Relaxed structures: P4/mbm YB4(110) on P4/nmm SrTiN2(001)

2 cells of YB4(110) on 5 of SrTiN2(001), with [001] along [100]; the film is strained by −3.4% and −3.4% in the plane and +1.5% along its normal. The learned potential PET-MAD placed the film on the substrate, for up to three pairs of terminations. DFT then relaxed up to 6 Å on each side of the interface, with the rest of the substrate held and the rest of the film rigid, and the same atoms of each slab alone.

The interface (96 B, 60 N, 30 Sr, 30 Ti and 24 Y atoms), relaxed in r2SCAN+rVV10:
240
Lattice="3.877 0 0 0 19.3852 0 0 0 50.4" pbc="T T F"
Sr 0.007 1.942 6.97
Sr 0.007 5.819 6.97
Sr 0.007 9.696 6.97
Sr 0.007 13.573 6.97
Sr 0.007 17.45 6.97
N 1.942 0 7.127
N 1.942 3.877 7.127
N 1.942 7.754 7.127
N 1.942 11.631 7.127
N 1.942 15.508 7.127
Ti 1.94 0.003 8.942
Ti 1.94 3.88 8.942
Ti 1.94 7.757 8.942
Ti 1.94 11.634 8.942
Ti 1.94 15.511 8.942
N 3.875 0.002 9.602
N 1.935 1.941 9.604
N 3.875 3.879 9.602
N 1.935 5.818 9.604
N 3.875 7.756 9.602
N 1.935 9.695 9.604
N 3.875 11.633 9.602
N 1.935 13.572 9.604
N 3.875 15.51 9.602
N 1.935 17.449 9.604
Ti 0 1.94 10.26
Ti 0 5.817 10.26
Ti 0 9.694 10.26
Ti 0 13.571 10.26
Ti 0 17.448 10.26
N 0 1.939 12.088
N 0 5.816 12.088
N 0 9.693 12.088
N 0 13.57 12.088
N 0 17.447 12.088
Sr 1.939 0 12.194
Sr 1.939 3.877 12.194
Sr 1.939 7.754 12.194
Sr 1.939 11.631 12.194
Sr 1.939 15.508 12.194
Sr 0 1.939 14.684
Sr 0 5.816 14.684
Sr 0 9.693 14.684
Sr 0 13.57 14.684
Sr 0 17.447 14.684
N 1.939 0 14.791
N 1.939 3.877 14.791
N 1.939 7.754 14.791
N 1.939 11.631 14.791
N 1.939 15.508 14.791
Ti 1.939 0 16.619
Ti 1.939 3.877 16.619
Ti 1.939 7.754 16.619
Ti 1.939 11.631 16.619
Ti 1.939 15.508 16.619
N 0 0 17.285
N 1.939 1.939 17.285
N 0 3.877 17.285
N 1.939 5.816 17.285
N 0 7.754 17.285
N 1.939 9.693 17.285
N 0 11.631 17.285
N 1.939 13.57 17.285
N 0 15.508 17.285
N 1.939 17.447 17.285
Ti 0 1.939 17.952
Ti 0 5.816 17.952
Ti 0 9.693 17.952
Ti 0 13.57 17.952
Ti 0 17.447 17.952
N 0 1.939 19.78
N 0 5.816 19.78
N 0 9.693 19.78
N 0 13.57 19.78
N 0 17.447 19.78
Sr 1.939 0 19.887
Sr 1.939 3.877 19.887
Sr 1.939 7.754 19.887
Sr 1.939 11.631 19.887
Sr 1.939 15.508 19.887
Sr 0 1.939 22.376
Sr 0 5.816 22.376
Sr 0 9.693 22.376
Sr 0 13.57 22.376
Sr 0 17.447 22.376
N 1.939 0 22.483
N 1.939 3.877 22.483
N 1.939 7.754 22.483
N 1.939 11.631 22.483
N 1.939 15.508 22.483
Ti 1.919 3.887 24.329
Ti 1.919 7.744 24.329
Ti 1.965 11.681 24.302
Ti 1.966 15.509 24.302
Ti 1.965 19.336 24.303
N 2.02 5.816 24.579
N 0.031 11.755 24.883
N 0.036 15.509 24.947
N 0.031 19.26 24.884
N 1.966 1.842 24.965
N 1.966 9.789 24.966
N 1.984 13.627 25.108
N 1.984 17.39 25.111
N 3.875 3.81 25.215
N 3.875 7.822 25.215
Ti 0.053 1.781 25.641
Ti 0.053 9.851 25.642
Ti 0.061 13.602 25.658
Ti 0.061 17.414 25.661
Ti 3.556 5.816 25.816
N 2.576 5.817 27.312
Sr 2.009 15.506 27.294
N 0.1 1.458 27.474
N 0.1 10.175 27.474
N 0.093 13.741 27.592
N 0.093 17.275 27.597
Sr 2.088 3.334 27.698
Sr 2.087 8.3 27.698
Sr 2.057 11.959 27.678
Sr 2.057 19.058 27.679
B 0.141 1.198 28.934
B 0.141 10.438 28.935
B 0.143 13.575 29.094
B 0.143 17.445 29.098
B 0.236 4.162 29.63
B 0.236 7.474 29.63
Y 2.222 5.818 29.664
B 0.151 11.918 29.776
B 0.152 19.104 29.777
B 0.21 2.461 29.969
B 0.21 9.175 29.969
B 1.304 13.078 30.338
Y 2.104 15.511 30.321
B 1.305 17.945 30.34
B 2.89 13.076 30.355
B 2.89 17.947 30.357
B 1.368 3.478 30.663
B 2.944 3.486 30.657
B 2.944 8.149 30.657
B 1.368 8.158 30.663
B 0.165 14.085 31.213
B 0.165 16.936 31.21
Y 2.126 1.003 31.261
Y 2.125 10.634 31.26
B 0.216 4.486 31.392
B 0.216 7.15 31.393
B 0.169 12.39 31.513
B 0.169 18.631 31.513
B 0.207 2.754 31.724
B 0.207 8.882 31.724
B 0.172 15.511 32.184
B 0.207 5.818 32.373
B 0.186 0.079 33.073
B 0.188 1.815 33.137
B 0.188 9.821 33.137
B 0.186 11.557 33.073
Y 2.119 13.691 33.115
Y 2.119 17.33 33.115
Y 2.14 4.046 33.175
Y 2.139 7.59 33.175
B 0.196 5.818 34.043
B 0.181 15.51 33.985
B 0.19 2.731 34.579
B 0.189 8.905 34.578
B 0.19 12.423 34.579
B 0.189 18.597 34.578
Y 2.128 0.973 34.974
B 0.19 4.442 34.967
B 0.189 7.194 34.967
Y 2.128 10.665 34.974
B 0.19 14.134 34.967
B 0.189 16.887 34.967
B 1.339 3.395 35.669
B 2.918 3.395 35.669
B 1.337 8.241 35.669
B 2.917 8.241 35.669
B 1.339 13.087 35.669
B 2.918 13.088 35.669
B 1.337 17.934 35.669
B 2.917 17.934 35.669
B 0.189 2.349 36.372
Y 2.128 5.819 36.364
B 0.19 9.286 36.371
B 0.189 12.042 36.372
Y 2.128 15.511 36.364
B 0.19 18.979 36.371
B 0.19 4.058 36.76
B 0.188 7.578 36.76
B 0.19 13.751 36.76
B 0.188 17.27 36.76
B 0.189 0.971 37.343
B 0.189 10.664 37.343
Y 2.127 2.746 38.215
B 0.188 4.943 38.214
B 0.19 6.693 38.214
Y 2.129 8.892 38.214
Y 2.127 12.438 38.215
B 0.188 14.636 38.214
B 0.19 16.386 38.214
Y 2.129 18.584 38.214
B 0.189 0.972 39.088
B 0.189 10.665 39.088
B 0.189 4.065 39.663
B 0.191 7.572 39.664
B 0.189 13.758 39.663
B 0.191 17.265 39.664
B 0.189 2.356 40.034
B 0.19 9.282 40.033
B 0.189 12.049 40.034
B 0.19 18.975 40.033
Y 2.131 5.82 40.094
Y 2.131 15.512 40.094
B 1.341 3.4 40.749
B 2.912 3.399 40.748
B 1.343 8.238 40.748
B 2.915 8.239 40.748
B 1.341 13.093 40.749
B 2.912 13.091 40.748
B 1.343 17.931 40.748
B 2.915 17.932 40.748
Y 2.127 0.972 41.398
Y 2.127 10.664 41.398
B 0.188 4.462 41.475
B 0.189 7.176 41.475
B 0.188 14.154 41.475
B 0.189 16.869 41.475
B 0.186 2.748 41.862
B 0.189 8.889 41.861
B 0.186 12.44 41.862
B 0.189 18.581 41.861
B 0.168 5.819 42.444
B 0.168 15.511 42.444
B 0.186 0.183 43.174
B 0.184 1.762 43.177
Y 2.127 3.957 43.171
Y 2.131 7.687 43.173
B 0.186 9.876 43.174
B 0.184 11.455 43.177
Y 2.127 13.649 43.171
Y 2.131 17.38 43.173

The strained slab of P4/mbm YB4(110) alone (96 B and 24 Y atoms), relaxed in r2SCAN+rVV10:
120
Lattice="3.877 0 0 0 19.3852 0 0 0 26.88" pbc="T T F"
B 0.18 0.97 6.532
B 0.18 10.663 6.532
Y 2.119 5.817 6.643
Y 2.119 15.51 6.642
B 0.18 4.155 6.681
B 0.18 7.477 6.682
B 0.18 13.848 6.681
B 0.18 17.17 6.682
B 0.18 2.457 7.01
B 0.18 9.176 7.01
B 0.18 12.149 7.01
B 0.18 18.869 7.01
B 1.332 3.496 7.732
B 2.905 3.496 7.732
B 1.332 8.138 7.733
B 2.904 8.138 7.733
B 1.332 13.188 7.732
B 2.905 13.188 7.732
B 1.332 17.83 7.733
B 2.904 17.83 7.733
Y 2.119 0.971 8.462
B 0.18 4.482 8.503
B 0.18 7.151 8.503
Y 2.119 10.663 8.462
B 0.18 14.175 8.503
B 0.18 16.843 8.503
B 0.18 2.772 8.832
B 0.18 8.862 8.832
B 0.18 12.464 8.832
B 0.18 18.554 8.832
B 0.18 5.816 9.504
B 0.18 15.509 9.504
B 0.18 0.101 10.289
B 0.18 1.84 10.289
Y 2.119 4.036 10.302
Y 2.118 7.598 10.303
B 0.18 9.794 10.289
B 0.18 11.533 10.289
Y 2.119 13.728 10.302
Y 2.118 17.29 10.303
B 0.18 5.816 11.192
B 0.18 15.509 11.192
B 0.181 2.73 11.764
B 0.179 8.903 11.763
B 0.181 12.422 11.764
B 0.179 18.596 11.763
Y 2.119 0.972 12.159
B 0.181 4.44 12.153
B 0.18 7.193 12.152
Y 2.119 10.664 12.159
B 0.181 14.133 12.153
B 0.18 16.885 12.152
B 1.329 3.393 12.854
B 2.909 3.394 12.854
B 1.328 8.24 12.854
B 2.908 8.24 12.854
B 1.329 13.086 12.854
B 2.909 13.086 12.854
B 1.328 17.933 12.854
B 2.908 17.933 12.854
Y 2.119 5.817 13.55
Y 2.119 15.51 13.55
B 0.18 2.348 13.557
B 0.181 9.285 13.557
B 0.18 12.04 13.557
B 0.181 18.978 13.557
B 0.181 4.057 13.945
B 0.179 7.577 13.945
B 0.181 13.749 13.945
B 0.179 17.269 13.945
B 0.18 0.97 14.528
B 0.18 10.663 14.528
Y 2.118 2.745 15.401
B 0.178 4.942 15.4
B 0.181 6.692 15.4
Y 2.12 8.891 15.399
Y 2.118 12.437 15.401
B 0.178 14.634 15.4
B 0.181 16.384 15.4
Y 2.12 18.583 15.399
B 0.18 0.971 16.274
B 0.18 10.664 16.274
B 0.179 4.064 16.848
B 0.181 7.571 16.849
B 0.179 13.757 16.848
B 0.181 17.263 16.849
B 0.179 2.355 17.219
B 0.181 9.281 17.218
B 0.179 12.047 17.219
B 0.181 18.974 17.218
Y 2.122 5.819 17.279
Y 2.122 15.511 17.279
B 1.332 3.399 17.934
B 2.903 3.398 17.934
B 1.334 8.237 17.933
B 2.905 8.238 17.934
B 1.332 13.091 17.934
B 2.903 13.09 17.934
B 1.334 17.93 17.933
B 2.905 17.931 17.934
Y 2.118 0.971 18.583
Y 2.118 10.663 18.583
B 0.178 4.461 18.661
B 0.18 7.175 18.66
B 0.178 14.153 18.661
B 0.18 16.868 18.66
B 0.177 2.747 19.047
B 0.18 8.888 19.047
B 0.177 12.439 19.047
B 0.18 18.58 19.047
B 0.158 5.818 19.63
B 0.158 15.51 19.63
B 0.177 0.182 20.36
B 0.174 1.761 20.362
Y 2.118 3.955 20.357
Y 2.122 7.686 20.359
B 0.177 9.874 20.36
B 0.174 11.453 20.362
Y 2.118 13.648 20.357
Y 2.122 17.379 20.359

The interface (96 B, 60 N, 30 Sr, 30 Ti and 24 Y atoms), relaxed in r2SCAN+rVV10:
240
Lattice="3.877 0 0 0 19.3852 0 0 0 50.4" pbc="T T F"
Sr 0.007 1.942 6.711
Sr 0.007 5.819 6.711
Sr 0.007 9.696 6.711
Sr 0.007 13.573 6.711
Sr 0.007 17.45 6.711
N 1.942 0 6.868
N 1.942 3.877 6.868
N 1.942 7.754 6.868
N 1.942 11.631 6.868
N 1.942 15.508 6.868
Ti 1.94 0.003 8.684
Ti 1.94 3.88 8.684
Ti 1.94 7.757 8.684
Ti 1.94 11.634 8.684
Ti 1.94 15.511 8.684
N 3.875 0.002 9.343
N 1.935 1.941 9.345
N 3.875 3.879 9.343
N 1.935 5.818 9.345
N 3.875 7.756 9.343
N 1.935 9.695 9.345
N 3.875 11.633 9.343
N 1.935 13.572 9.345
N 3.875 15.51 9.343
N 1.935 17.449 9.345
Ti 0 1.94 10.001
Ti 0 5.817 10.001
Ti 0 9.694 10.001
Ti 0 13.571 10.001
Ti 0 17.448 10.001
N 0 1.939 11.829
N 0 5.816 11.829
N 0 9.693 11.829
N 0 13.57 11.829
N 0 17.447 11.829
Sr 1.939 0 11.936
Sr 1.939 3.877 11.936
Sr 1.939 7.754 11.936
Sr 1.939 11.631 11.936
Sr 1.939 15.508 11.936
Sr 0 1.939 14.426
Sr 0 5.816 14.426
Sr 0 9.693 14.426
Sr 0 13.57 14.426
Sr 0 17.447 14.426
N 1.939 0 14.532
N 1.939 3.877 14.532
N 1.939 7.754 14.532
N 1.939 11.631 14.532
N 1.939 15.508 14.532
Ti 1.939 0 16.361
Ti 1.939 3.877 16.361
Ti 1.939 7.754 16.361
Ti 1.939 11.631 16.361
Ti 1.939 15.508 16.361
N 0 0 17.027
N 1.939 1.939 17.027
N 0 3.877 17.027
N 1.939 5.816 17.027
N 0 7.754 17.027
N 1.939 9.693 17.027
N 0 11.631 17.027
N 1.939 13.57 17.027
N 0 15.508 17.027
N 1.939 17.447 17.027
Ti 0 1.939 17.694
Ti 0 5.816 17.694
Ti 0 9.693 17.694
Ti 0 13.57 17.694
Ti 0 17.447 17.694
N 0 1.939 19.522
N 0 5.816 19.522
N 0 9.693 19.522
N 0 13.57 19.522
N 0 17.447 19.522
Sr 1.939 0 19.628
Sr 1.939 3.877 19.628
Sr 1.939 7.754 19.628
Sr 1.939 11.631 19.628
Sr 1.939 15.508 19.628
Sr 0 1.939 22.118
Sr 0 5.816 22.118
Sr 0 9.693 22.118
Sr 0 13.57 22.118
Sr 0 17.447 22.118
N 1.939 0 22.225
N 1.939 3.877 22.225
N 1.939 7.754 22.225
N 1.939 11.631 22.225
N 1.939 15.508 22.225
Ti 1.94 3.896 24.015
Ti 1.94 19.368 24.015
Ti 1.939 7.744 24.062
Ti 1.939 11.632 24.086
Ti 1.939 15.521 24.062
N 1.94 1.94 24.559
N 0.001 3.909 24.609
N 0.001 19.356 24.608
N 1.94 9.666 24.71
N 1.94 13.599 24.71
N 1.94 5.804 24.805
N 0.001 7.704 24.753
N 0.001 15.562 24.752
N 1.94 17.461 24.805
N 0.001 11.633 24.857
Ti 0.002 1.94 25.168
Ti 0.002 5.742 25.417
Ti 0.002 17.524 25.416
Ti 0.002 9.629 25.456
Ti 0.002 13.638 25.455
N 0.002 1.94 26.911
Sr 1.941 0.248 27.163
Sr 1.941 3.632 27.166
N 0.003 5.581 27.282
Sr 1.941 7.532 27.292
N 0.003 9.448 27.277
N 0.003 13.821 27.276
Sr 1.941 15.738 27.292
N 0.003 17.687 27.282
Sr 1.941 11.636 27.379
Y 0.005 5.187 29.695
Y 0.005 8.99 29.721
Y 0.005 14.287 29.722
Y 0.005 18.089 29.695
B 1.944 1.17 29.875
B 1.944 2.723 29.876
B 1.943 10.837 29.955
B 1.943 12.441 29.955
B 1.944 6.904 30.505
B 1.943 16.373 30.505
B 1.944 0.099 31.094
B 1.944 3.795 31.095
B 1.944 9.917 31.283
B 1.944 13.361 31.283
B 1.944 5.51 31.497
B 1.944 17.768 31.497
Y 0.005 1.947 31.574
B 1.944 8.181 31.578
B 1.944 15.097 31.578
Y 0.005 11.639 31.757
B 0.795 4.421 32.218
B 3.093 4.421 32.218
B 0.795 18.858 32.217
B 3.093 18.858 32.217
B 0.795 9.223 32.325
B 3.093 9.223 32.325
B 0.795 14.055 32.325
B 3.093 14.055 32.325
B 1.944 0.533 32.959
B 1.944 3.36 32.959
Y 0.006 6.821 32.965
Y 0.006 16.457 32.964
B 1.944 10.248 33.073
B 1.944 13.03 33.074
B 1.944 5.054 33.341
B 1.944 18.225 33.341
B 1.944 8.536 33.4
B 1.944 14.743 33.4
B 1.944 1.947 33.921
B 1.944 11.639 34.008
Y 0.006 0.135 34.788
Y 0.005 3.759 34.788
B 1.943 5.921 34.825
B 1.944 7.643 34.844
Y 0.006 9.832 34.85
Y 0.005 13.446 34.85
B 1.943 15.636 34.843
B 1.944 17.358 34.825
B 1.944 1.946 35.704
B 1.944 11.639 35.704
B 1.943 5.034 36.287
B 1.945 8.552 36.288
B 1.943 14.726 36.287
B 1.945 18.245 36.288
B 1.945 0.571 36.677
B 1.944 3.323 36.676
Y 0.006 6.794 36.683
B 1.945 10.263 36.677
B 1.944 13.015 36.676
Y 0.006 16.487 36.683
B 0.795 4.37 37.378
B 3.092 4.37 37.378
B 0.796 9.216 37.379
B 3.093 9.216 37.378
B 0.795 14.063 37.378
B 3.092 14.063 37.378
B 0.796 18.909 37.379
B 3.093 18.909 37.378
Y 0.006 1.948 38.074
B 1.945 5.415 38.081
B 1.944 8.171 38.081
Y 0.006 11.64 38.074
B 1.945 15.108 38.081
B 1.944 17.863 38.081
B 1.945 0.187 38.469
B 1.943 3.707 38.469
B 1.945 9.88 38.469
B 1.943 13.399 38.469
B 1.94 6.793 39.034
B 1.94 16.485 39.034
B 1.94 1.08 39.935
B 1.942 2.814 39.934
Y 0.004 4.998 39.949
Y 0.004 8.584 39.949
B 1.94 10.773 39.935
B 1.942 12.506 39.934
Y 0.004 14.69 39.949
Y 0.004 18.277 39.949
B 1.941 6.791 40.739
B 1.941 16.483 40.739
B 1.94 0.149 41.371
B 1.941 3.744 41.372
B 1.94 9.841 41.371
B 1.941 13.436 41.372
B 1.941 5.453 41.732
B 1.941 8.13 41.731
B 1.941 15.146 41.732
B 1.941 17.823 41.731
Y 0.002 1.948 41.808
Y 0.002 11.641 41.808
B 0.79 4.44 42.472
B 3.092 4.439 42.471
B 0.789 9.145 42.471
B 3.092 9.145 42.47
B 0.79 14.132 42.472
B 3.092 14.131 42.471
B 0.789 18.838 42.471
B 3.092 18.838 42.47
B 1.942 0.457 43.224
B 1.94 3.432 43.223
B 1.942 10.15 43.224
B 1.94 13.125 43.223
Y 0 6.793 43.345
Y 0 16.485 43.345
B 1.942 5.129 43.51
B 1.941 8.456 43.511
B 1.942 14.822 43.51
B 1.941 18.148 43.511
B 1.94 1.946 43.715
B 1.94 11.638 43.715

The strained slab of P4/mbm YB4(110) alone (96 B and 24 Y atoms), relaxed in r2SCAN+rVV10:
120
Lattice="3.877 0 0 0 19.3852 0 0 0 26.88" pbc="T T F"
B 1.948 1.177 6.535
B 1.948 2.723 6.534
Y 0.01 4.953 6.518
Y 0.01 8.64 6.518
B 1.948 10.87 6.535
B 1.948 12.416 6.534
Y 0.01 14.646 6.518
Y 0.01 18.332 6.518
B 1.946 6.796 7.206
B 1.946 16.489 7.206
B 1.948 0.158 7.809
B 1.948 3.742 7.809
B 1.948 9.851 7.809
B 1.948 13.435 7.809
B 1.948 5.453 8.204
B 1.948 8.14 8.204
B 1.948 15.146 8.204
B 1.948 17.832 8.204
Y 0.01 1.95 8.31
Y 0.01 11.643 8.31
B 0.798 4.384 8.928
B 3.098 4.384 8.928
B 0.798 9.209 8.929
B 3.098 9.209 8.928
B 0.798 14.076 8.928
B 3.098 14.076 8.928
B 0.798 18.902 8.929
B 3.098 18.901 8.928
Y 0.01 6.796 9.63
Y 0.01 16.489 9.63
B 1.948 0.562 9.662
B 1.948 3.338 9.662
B 1.948 10.255 9.662
B 1.948 13.03 9.662
B 1.948 5.041 10.028
B 1.948 8.552 10.028
B 1.948 14.734 10.028
B 1.948 18.244 10.028
B 1.948 1.95 10.616
B 1.948 11.643 10.616
Y 0.01 0.137 11.456
Y 0.01 3.763 11.456
B 1.948 5.934 11.484
B 1.948 7.658 11.485
Y 0.01 9.83 11.456
Y 0.01 13.455 11.456
B 1.948 15.627 11.484
B 1.948 17.351 11.485
B 1.948 1.95 12.351
B 1.948 11.642 12.351
B 1.948 5.037 12.934
B 1.949 8.556 12.935
B 1.948 14.729 12.934
B 1.949 18.248 12.935
B 1.949 0.574 13.324
B 1.948 3.326 13.323
Y 0.01 6.798 13.33
B 1.949 10.266 13.324
B 1.948 13.019 13.323
Y 0.01 16.49 13.33
B 0.799 4.373 14.025
B 3.096 4.373 14.025
B 0.8 9.22 14.025
B 3.098 9.219 14.025
B 0.799 14.066 14.025
B 3.096 14.066 14.025
B 0.8 18.912 14.025
B 3.098 18.912 14.025
Y 0.01 1.951 14.721
B 1.949 5.419 14.728
B 1.948 8.174 14.728
Y 0.01 11.643 14.721
B 1.949 15.111 14.728
B 1.948 17.866 14.728
B 1.95 0.19 15.116
B 1.948 3.71 15.116
B 1.95 9.883 15.116
B 1.948 13.403 15.116
B 1.945 6.796 15.681
B 1.945 16.488 15.681
B 1.944 1.083 16.582
B 1.946 2.817 16.581
Y 0.008 5.001 16.596
Y 0.008 8.587 16.596
B 1.944 10.776 16.582
B 1.946 12.509 16.581
Y 0.008 14.694 16.596
Y 0.008 18.28 16.596
B 1.946 6.794 17.386
B 1.946 16.486 17.386
B 1.944 0.152 18.018
B 1.946 3.747 18.019
B 1.944 9.844 18.018
B 1.946 13.44 18.019
B 1.945 5.456 18.378
B 1.945 8.133 18.378
B 1.945 15.149 18.378
B 1.945 17.826 18.378
Y 0.007 1.951 18.455
Y 0.007 11.644 18.455
B 0.794 4.443 19.119
B 3.097 4.442 19.118
B 0.793 9.149 19.118
B 3.097 9.148 19.117
B 0.794 14.136 19.119
B 3.097 14.135 19.118
B 0.793 18.841 19.118
B 3.097 18.841 19.117
B 1.946 0.461 19.871
B 1.944 3.435 19.87
B 1.946 10.153 19.871
B 1.944 13.128 19.87
Y 0.004 6.796 19.992
Y 0.004 16.488 19.992
B 1.947 5.133 20.157
B 1.945 8.459 20.158
B 1.947 14.825 20.157
B 1.945 18.151 20.158
B 1.945 1.949 20.362
B 1.945 11.641 20.362
